Relaxed surfaces of MoTaS3 (P6322)

Miller indices refer to the conventional cell with roughly a = 5.7 Å, c = 12.4 Å. A slab's termination, or an adsorbate's site, needn't be the most stable one. Unless it was free, the lattice is the bulk crystal's, which may come from another functional.

A (0001) slab (8 Mo, 24 S and 8 Ta atoms), relaxed in RPBE:
40
Lattice="5.7517 0 0 0 9.9622 0 0 0 27.3455" pbc="T T F"
Mo 0.024 6.654 7.693
S 3.86 0.005 8.975
S 0.932 1.629 8.982
S 3.806 3.333 8.969
S 0.982 5.004 8.993
S 3.861 6.61 8.98
S 0.93 8.324 9.006
Ta 2.866 1.655 10.543
Ta 5.724 3.309 10.517
Ta 2.907 8.303 10.531
Mo 5.723 0.005 10.588
Mo 2.904 4.982 10.574
Ta 0.012 6.644 10.645
S 3.819 0.003 12.142
S 0.95 1.669 12.123
S 3.838 3.313 12.134
S 0.967 4.944 12.134
S 0.984 8.324 12.146
S 3.823 6.645 12.162
Mo -0.001 3.323 13.662
Mo 2.876 8.304 13.683
S 4.805 1.664 15.184
S 1.892 3.343 15.199
S 4.808 4.984 15.203
S 1.926 6.65 15.223
S 4.79 8.294 15.211
S 1.909 9.925 15.212
Ta 2.864 1.663 16.7
Mo 5.724 0.001 16.771
Ta 5.72 3.322 16.814
Mo 2.905 4.986 16.758
Ta 0.01 6.636 16.803
Ta 2.904 8.29 16.829
S 1.946 3.343 18.34
S 1.894 0.023 18.352
S 4.767 1.629 18.365
S 4.768 4.986 18.37
S 1.944 6.61 18.363
S 4.821 8.314 18.377
Mo 2.851 1.673 19.653

A (0001) slab with H added as an adsorbate (1 H, 16 Mo, 48 S and 16 Ta atoms), relaxed in RPBE with the first 42 atoms held:
81
Lattice="5.7517 9.9622 0 -5.7517 9.9622 0 0 0 27.3455" pbc="T T F"
Mo 0.024 6.654 6.443
Mo 0.024 16.616 6.443
S 0.932 1.629 7.732
S 0.982 5.004 7.743
S -1.891 6.61 7.73
S -1.892 9.967 7.725
S 3.86 9.967 7.725
S 0.932 11.591 7.732
S -1.946 13.295 7.719
S 3.806 13.295 7.719
S 0.982 14.966 7.743
S -1.891 16.572 7.73
S 0.93 8.324 7.756
S 0.93 18.286 7.756
Ta -0.028 3.309 9.267
Mo -2.848 4.982 9.324
Ta -2.845 8.303 9.281
Ta 2.907 8.303 9.281
Mo -0.029 9.967 9.338
Mo 5.723 9.967 9.338
Ta -2.886 11.617 9.293
Ta 2.866 11.617 9.293
Ta -0.028 13.271 9.267
Mo -2.848 14.944 9.324
Ta 0.012 6.644 9.395
Ta 0.012 16.606 9.395
S 0.95 1.669 10.873
S 0.967 4.944 10.884
S -1.929 6.645 10.912
S 3.823 6.645 10.912
S -4.768 8.324 10.896
S 0.984 8.324 10.896
S -1.933 9.965 10.892
S 3.819 9.965 10.892
S 0.95 11.631 10.873
S -1.914 13.275 10.884
S 3.838 13.275 10.884
S 0.967 14.906 10.884
Mo -0.001 3.323 12.412
Mo -2.875 8.304 12.433
Mo 2.876 8.304 12.433
Mo -0.001 13.285 12.412
S -0.945 1.666 13.937
S 1.892 3.343 13.943
S -0.941 11.628 13.927
S -0.944 4.981 13.957
S 1.928 6.649 13.975
S -3.822 6.651 13.977
S -0.962 8.292 13.966
S 4.79 8.296 13.964
S -3.842 9.922 13.956
S 1.908 9.92 13.965
S 1.889 13.309 13.953
S -0.944 14.948 13.957
Ta -2.885 11.624 15.42
Mo -2.847 4.986 15.513
Mo -0.032 9.967 15.521
Mo 5.73 9.968 15.521
Ta 2.86 11.624 15.45
Mo -2.849 14.941 15.508
Ta -0.025 3.32 15.568
Ta 0.013 6.632 15.556
Ta -2.846 8.293 15.582
Ta 2.906 8.287 15.583
Ta -0.036 13.286 15.568
Ta 0.012 16.603 15.556
S -0.979 4.983 17.124
S -3.805 6.614 17.117
S 1.947 6.603 17.116
S -0.928 8.313 17.125
S -3.834 10.013 17.114
S 1.889 9.99 17.098
S -1.024 11.596 17.12
S 4.758 11.588 17.106
S -3.79 13.273 17.103
S 1.946 13.298 17.087
S -0.984 14.951 17.118
S -0.925 18.281 17.129
Mo 2.851 11.633 18.408
Mo -2.902 11.633 18.493
H -2.925 11.646 20.261

A (0001) slab with N added as an adsorbate (16 Mo, 1 N, 48 S and 16 Ta atoms), relaxed in RPBE with the first 42 atoms held:
81
Lattice="5.7517 9.9622 0 -5.7517 9.9622 0 0 0 27.3455" pbc="T T F"
Mo 0.024 6.654 6.443
Mo 0.024 16.616 6.443
S 0.932 1.629 7.732
S 0.982 5.004 7.743
S -1.891 6.61 7.73
S -1.892 9.967 7.725
S 3.86 9.967 7.725
S 0.932 11.591 7.732
S -1.946 13.295 7.719
S 3.806 13.295 7.719
S 0.982 14.966 7.743
S -1.891 16.572 7.73
S 0.93 8.324 7.756
S 0.93 18.286 7.756
Ta -0.028 3.309 9.267
Mo -2.848 4.982 9.324
Ta -2.845 8.303 9.281
Ta 2.907 8.303 9.281
Mo -0.029 9.967 9.338
Mo 5.723 9.967 9.338
Ta -2.886 11.617 9.293
Ta 2.866 11.617 9.293
Ta -0.028 13.271 9.267
Mo -2.848 14.944 9.324
Ta 0.012 6.644 9.395
Ta 0.012 16.606 9.395
S 0.95 1.669 10.873
S 0.967 4.944 10.884
S -1.929 6.645 10.912
S 3.823 6.645 10.912
S -4.768 8.324 10.896
S 0.984 8.324 10.896
S -1.933 9.965 10.892
S 3.819 9.965 10.892
S 0.95 11.631 10.873
S -1.914 13.275 10.884
S 3.838 13.275 10.884
S 0.967 14.906 10.884
Mo -0.001 3.323 12.412
Mo -2.875 8.304 12.433
Mo 2.876 8.304 12.433
Mo -0.001 13.285 12.412
S -0.94 1.66 13.926
S -0.948 4.992 13.944
S -0.947 11.632 13.938
S 1.896 13.315 13.943
S 1.899 3.332 13.963
S 1.931 6.643 13.973
S -3.822 6.661 13.979
S -0.965 8.293 13.971
S -3.828 9.936 13.978
S 1.91 9.919 13.952
S -0.95 14.947 13.961
S -0.959 18.252 13.957
Ta 2.867 11.624 15.436
Mo -2.847 4.988 15.508
Mo -0.008 9.966 15.505
Mo 5.724 9.961 15.504
Ta -2.868 11.626 15.483
Mo -2.859 14.945 15.512
Ta -0.043 3.329 15.551
Ta 0.014 6.636 15.551
Ta -2.85 8.295 15.592
Ta 2.908 8.286 15.576
Ta -0.013 13.286 15.56
Ta 0.011 16.601 15.555
S 1.892 3.318 17.098
S -0.983 4.991 17.115
S -3.81 6.612 17.118
S 1.947 6.608 17.114
S -0.92 8.319 17.123
S -3.883 10.006 17.127
S 1.903 9.992 17.085
S -0.926 11.578 17.105
S 4.76 11.582 17.077
S 1.961 13.293 17.08
S -0.983 14.944 17.115
S -0.926 18.277 17.122
Mo 2.877 11.627 18.4
Mo -3.057 11.666 18.701
N -4.006 11.583 20.056
